Relaxed structures from a DFT study of the reaction H(g) + Br* → HBr(g) (abstraction by a radical) at a surface Si atom on Br-covered Si(111)

They can include metastable forms and reference structures, such as a clean host or a free molecule. Learned potentials proposed many of the starting structures, and made any amorphous part.

A slab (Br9H9Si72), relaxed in r2SCAN+rVV10 with the first 27 atoms held:
90
Lattice="11.5311 0 0 -5.7655 9.9862 0 0 0 27.5" pbc="T T F"
H 0 0 6
H 3.844 0 6
H 7.687 0 6
H -1.922 3.329 6
H 1.922 3.329 6
H 5.765 3.329 6
H -3.844 6.657 6
H 0 6.657 6
H 3.844 6.657 6
Si 0 0 7.49
Si 3.844 0 7.49
Si 7.687 0 7.49
Si -1.922 3.329 7.49
Si 1.922 3.329 7.49
Si 5.765 3.329 7.49
Si -3.844 6.657 7.49
Si 0 6.657 7.49
Si 3.844 6.657 7.49
Si 0 2.219 8.275
Si 3.844 2.219 8.275
Si 7.687 2.219 8.275
Si -1.922 5.548 8.275
Si 1.922 5.548 8.275
Si 5.766 5.548 8.275
Si -3.844 8.877 8.275
Si 0 8.877 8.275
Si 3.844 8.877 8.275
Si 0 2.219 10.624
Si 3.844 2.219 10.624
Si 7.687 2.22 10.624
Si -1.922 5.549 10.625
Si 1.923 5.549 10.623
Si 5.766 5.549 10.624
Si -3.844 8.877 10.624
Si 0 8.877 10.625
Si 3.845 8.877 10.624
Si 1.923 1.11 11.409
Si 5.766 1.11 11.409
Si 9.61 1.11 11.41
Si 0.001 4.439 11.41
Si 3.845 4.438 11.41
Si 7.689 4.439 11.409
Si -1.921 7.767 11.41
Si 1.923 7.768 11.41
Si 5.766 7.767 11.41
Si 1.923 1.111 13.762
Si 5.767 1.11 13.762
Si 9.609 1.11 13.763
Si 0.001 4.439 13.764
Si 3.845 4.44 13.762
Si 7.688 4.439 13.762
Si -1.92 7.768 13.762
Si 1.923 7.768 13.762
Si 5.768 7.769 13.763
Si 0.002 0.001 14.549
Si 3.844 0.001 14.548
Si 7.689 0.001 14.548
Si -1.921 3.329 14.549
Si 1.923 3.329 14.548
Si 5.767 3.329 14.549
Si -3.842 6.658 14.549
Si 0.002 6.659 14.549
Si 3.846 6.658 14.548
Si 0.002 0 16.905
Si 3.845 0 16.905
Si 7.689 -0.001 16.905
Si -1.92 3.33 16.906
Si 1.923 3.328 16.905
Si 5.767 3.328 16.905
Si -3.842 6.657 16.906
Si 0.001 6.656 16.907
Si 3.846 6.657 16.904
Si 0.002 2.219 17.674
Si 3.846 2.22 17.675
Si 7.69 2.218 17.673
Si -1.92 5.548 17.676
Si 1.925 5.547 17.673
Si 5.768 5.547 17.673
Si -3.841 8.876 17.673
Si 0.002 8.876 17.674
Si 3.846 8.876 17.673
Br 0.003 2.219 19.901
Br 3.846 2.223 19.901
Br 7.69 2.222 19.899
Br -1.919 5.549 19.903
Br 1.925 5.549 19.899
Br 5.769 5.549 19.899
Br -3.842 8.878 19.899
Br 0 8.882 19.9
Br 3.844 8.876 19.9

A slab (Br8H9Si72, net moment 1 μB), relaxed in r2SCAN+rVV10 with the first 27 atoms held:
89
Lattice="11.5311 0 0 -5.7655 9.9862 0 0 0 27.5" pbc="T T F"
H 0 0 6
H 3.844 0 6
H 7.687 0 6
H -1.922 3.329 6
H 1.922 3.329 6
H 5.765 3.329 6
H -3.844 6.657 6
H 0 6.657 6
H 3.844 6.657 6
Si 0 0 7.49
Si 3.844 0 7.49
Si 7.687 0 7.49
Si -1.922 3.329 7.49
Si 1.922 3.329 7.49
Si 5.765 3.329 7.49
Si -3.844 6.657 7.49
Si 0 6.657 7.49
Si 3.844 6.657 7.49
Si 0 2.219 8.275
Si 3.844 2.219 8.275
Si 7.687 2.219 8.275
Si -1.922 5.548 8.275
Si 1.922 5.548 8.275
Si 5.766 5.548 8.275
Si -3.844 8.877 8.275
Si 0 8.877 8.275
Si 3.844 8.877 8.275
Si 0.001 2.217 10.624
Si 3.845 2.217 10.624
Si 7.688 2.219 10.625
Si -1.922 5.548 10.625
Si 1.924 5.548 10.623
Si 5.767 5.548 10.624
Si -3.843 8.876 10.622
Si 0 8.876 10.625
Si 3.846 8.876 10.624
Si 1.924 1.107 11.408
Si 5.766 1.109 11.409
Si 9.611 1.109 11.41
Si 0.001 4.438 11.409
Si 3.845 4.436 11.408
Si 7.689 4.438 11.409
Si -1.922 7.767 11.409
Si 1.923 7.767 11.408
Si 5.768 7.767 11.409
Si 1.924 1.106 13.761
Si 5.767 1.107 13.762
Si 9.611 1.107 13.763
Si 0.002 4.437 13.762
Si 3.845 4.438 13.76
Si 7.689 4.437 13.763
Si -1.922 7.768 13.761
Si 1.924 7.766 13.76
Si 5.772 7.769 13.762
Si -1.919 3.326 14.546
Si 1.925 3.325 14.542
Si 5.768 3.327 14.546
Si 0.001 6.657 14.541
Si 3.849 6.657 14.54
Si 1.924 9.984 14.545
Si 0.003 -0.001 14.553
Si -3.841 6.655 14.553
Si -1.92 9.985 14.552
Si 0.003 0 16.913
Si 3.847 0 16.912
Si -1.919 3.328 16.903
Si 1.925 3.334 16.9
Si 5.769 3.327 16.902
Si -3.841 6.656 16.914
Si 0.005 6.653 16.899
Si 3.843 6.654 16.898
Si 1.925 9.985 16.901
Si 1.924 5.548 17.628
Si 0.006 2.223 17.669
Si 3.845 2.224 17.669
Si 7.691 2.217 17.669
Si -1.913 5.546 17.671
Si 5.763 5.547 17.668
Si -3.84 8.875 17.679
Si 0.007 8.87 17.669
Si 3.844 8.87 17.668
Br 7.692 2.216 19.896
Br 0.034 2.267 19.898
Br 3.822 2.26 19.897
Br -1.864 5.543 19.9
Br 5.713 5.544 19.896
Br 0.033 8.824 19.897
Br 3.819 8.824 19.896
Br -3.84 8.873 19.906
